Relaxed surfaces of W2Ta2O11 (C2/m)

Miller indices refer to the conventional cell with roughly a = 28.2 Å, b = 3.8 Å, c = 3.9 Å, beta = 90.5°. A slab's termination, or an adsorbate's site, needn't be the most stable one. Unless it was free, the lattice is the bulk crystal's, which may come from another functional.

A (100) slab with W4O12 beyond the crystal's formula (O34Ta4W8), relaxed in r2SCAN+rVV10:
46
Lattice="5.4264 0 0 0.1616 5.424 0 0 0 36.4337" pbc="T T F"
O 0.141 0.042 7.215
W 0.169 5.331 8.893
O 4.287 4.07 9.036
O 4.226 1.444 9.081
O 1.661 4.091 9.092
O 1.56 1.427 9.151
W 2.829 2.646 9.438
O 0.107 0.014 11.114
O 2.92 2.725 11.169
W 0.364 0.054 12.882
O 1.652 1.269 12.988
O 1.548 3.96 13.028
O 4.328 1.451 13.055
O 4.247 4.144 13.063
W 3.131 2.79 13.209
O 0.101 0.023 14.888
O 2.9 2.71 14.999
Ta 5.58 5.388 16.729
O 4.228 4.105 16.833
O 1.419 1.429 16.868
Ta 2.747 2.717 16.944
O 4.179 1.4 17.401
O 1.537 4.166 17.359
O 2.872 2.811 19.033
O 0.087 0.045 19.075
Ta 4.304 1.493 19.49
O 2.824 0.105 19.6
O 0.205 2.781 19.566
Ta 1.633 4.246 19.705
O 4.151 1.501 21.435
O 1.523 4.188 21.546
W 3.92 1.421 23.225
O 2.804 0.066 23.371
O 0.077 0.25 23.406
O 2.723 2.76 23.379
O 5.399 2.941 23.446
W 1.261 4.156 23.552
O 4.131 1.486 25.264
O 1.517 4.197 25.32
W 4.222 1.564 26.996
O 5.39 0.12 27.342
O 5.492 2.784 27.283
O 2.764 0.141 27.397
O 2.825 2.767 27.352
W 1.618 4.303 27.541
O 1.484 4.168 29.219

A (100) slab with W2O6 beyond the crystal's formula (O28Ta4W6), relaxed in r2SCAN+rVV10:
38
Lattice="3.7795 0 0 0 7.7876 0 0 0 36.4337" pbc="T T F"
O 0 5.979 8.804
W 0 5.962 10.487
O 1.89 5.996 10.77
O 0 4.183 11.173
O 0 7.753 11.22
O 0 2.118 12.938
O 1.89 0.175 13.111
W 0 0.362 13.052
O 1.89 3.998 13.105
W 0 4.187 13.092
O 0 5.967 13.107
O 0 0.131 14.948
O 0 3.933 14.965
O 0 5.891 16.832
Ta 0 7.744 16.834
O 0 2.001 16.892
Ta 0 3.845 16.859
O 1.89 0.088 17.394
O 1.89 3.981 17.399
O 0 0.117 19.04
O 0 4.011 19.035
O 1.89 5.991 19.542
Ta 1.89 0.248 19.6
O 1.89 2.101 19.602
Ta 1.89 4.147 19.575
O 1.89 0.073 21.485
O 1.89 4.059 21.469
O 0 0.03 23.323
O 1.89 2.025 23.326
W 1.89 3.805 23.342
O 0 3.994 23.329
W 1.89 7.63 23.382
O 1.89 5.875 23.496
O 1.89 0.239 25.214
O 1.89 3.809 25.26
O 0 1.997 25.663
W 1.89 2.03 25.947
O 1.89 2.013 27.63

A (100) slab with W4O10 beyond the crystal's formula (O32Ta4W8), relaxed in r2SCAN+rVV10:
44
Lattice="3.8938 0 0 0 7.5591 0 0 0 32.6851" pbc="T T F"
O 0.078 1.888 6.966
O 0.078 5.666 6.965
O 2.031 3.777 7.247
O 2.02 7.556 7.243
W 0.1 3.777 7.419
W 0.06 7.556 7.416
O 0.104 3.778 9.159
O 0.053 7.556 9.155
O 0.084 1.887 11.133
O 0.084 5.667 11.135
W 0.232 3.777 11.217
O 2.055 3.777 11.158
O 2.005 7.557 11.157
W 3.831 7.557 11.215
O 0.037 0 13.082
O 0.115 3.776 13.082
O 1.997 0.003 14.993
Ta 3.861 0 14.977
O 2.017 3.778 14.987
Ta 3.874 3.78 14.977
O 0.098 1.89 15.521
O 0.106 5.67 15.515
O 0.097 0 17.17
O 0.105 3.781 17.164
Ta 0.223 1.89 17.708
O 2.08 1.892 17.699
Ta 0.235 5.67 17.709
O 2.099 5.669 17.692
O 0.09 1.893 19.602
O 0.167 5.669 19.604
O 0.121 0.002 21.549
O 2.044 1.892 21.528
W 3.867 1.892 21.468
W 0.268 5.671 21.472
O 2.094 5.671 21.53
O 0.121 3.781 21.551
O 0.101 1.891 23.525
O 0.153 5.672 23.53
W 0.106 1.892 25.266
W 0.145 5.671 25.27
O 2.069 1.891 25.438
O 2.08 5.671 25.443
O 0.128 0.003 25.719
O 0.128 3.78 25.719

A (100) slab with W4O10 beyond the crystal's formula (O32Ta4W8), relaxed in r2SCAN+rVV10:
44
Lattice="3.8938 0 0 0 7.5591 0 0 0 32.6851" pbc="T T F"
O 0.083 1.887 6.936
O 0.083 5.665 6.937
O 2.032 3.776 7.244
O 2.028 7.555 7.241
W 0.092 3.776 7.41
W 0.077 7.555 7.408
O 0.074 7.555 9.149
O 0.095 3.776 9.151
O 0.086 1.886 11.041
O 0.086 5.665 11.037
W 0.141 3.775 11.211
O 2.038 3.774 11.176
W 0.046 7.555 11.209
O 2.026 7.557 11.174
O 0.095 3.779 13.072
O 0.07 7.552 13.071
Ta 0.005 -0.001 14.97
O 2.017 0.001 14.988
Ta 0.008 3.78 14.97
O 2.023 3.779 14.986
O 0.098 1.89 15.519
O 0.101 5.67 15.518
O 0.104 0 17.167
O 0.107 3.779 17.165
Ta 0.196 1.89 17.715
O 2.075 1.889 17.699
Ta 0.199 5.669 17.715
O 2.081 5.668 17.697
O 0.11 1.897 19.614
O 0.134 5.671 19.614
W 0.064 1.894 21.475
O 2.06 1.893 21.51
W 0.159 5.674 21.476
O 2.072 5.674 21.51
O 0.119 0.004 21.645
O 0.119 3.783 21.647
O 0.11 1.893 23.535
O 0.131 5.674 23.536
W 0.114 1.894 25.276
W 0.128 5.674 25.276
O 2.066 1.894 25.442
O 2.07 5.673 25.443
O 0.121 0.004 25.749
O 0.121 3.783 25.748

A (100) slab with W4O16 beyond the crystal's formula (O38Ta4W8), relaxed in r2SCAN+rVV10:
50
Lattice="5.4264 0 0 0.1616 5.424 0 0 0 40.249" pbc="T T F"
O 1.279 3.48 9.01
O 2.475 3.327 9.352
O 0.573 5.223 9.508
O 4.101 1.485 10.88
W 5.203 0.056 11.145
O 4.148 4.172 11.224
O 1.419 1.469 11.324
W 2.607 2.764 11.479
O 1.48 4.135 11.659
O 5.312 0.27 13.149
O 3.151 2.588 13.189
O 1.542 4.01 14.76
W 0.415 0.099 14.903
O 1.723 1.28 14.949
W 3.201 2.848 15.128
O 4.235 4.267 15.058
O 4.437 1.58 15.269
O 0.391 5.372 16.838
O 2.702 2.878 16.906
O 4.25 4.081 18.731
Ta 5.581 5.371 18.695
O 1.415 1.42 18.804
Ta 2.741 2.701 18.817
O 4.161 1.394 19.278
O 1.559 4.161 19.331
O 0.065 0.05 20.918
O 2.891 2.817 20.971
Ta 4.31 1.51 21.432
O 0.21 2.791 21.445
O 2.802 0.13 21.518
Ta 1.632 4.263 21.554
O 4.35 1.333 23.343
O 1.396 4.263 23.411
O 2.614 2.631 24.98
W 3.85 1.363 25.121
O 2.977 5.368 25.191
O 5.328 2.931 25.3
W 1.21 4.112 25.346
O 0.082 0.201 25.489
O 3.9 1.622 27.06
O 1.739 3.941 27.1
O 0.145 0.076 28.59
W 4.444 1.447 28.77
O 0.205 2.741 28.925
O 2.903 0.039 29.025
W 1.848 4.154 29.104
O 2.95 2.726 29.369
O 1.213 4.411 30.741
O 4.576 0.884 30.897
O 0.346 0.73 31.239
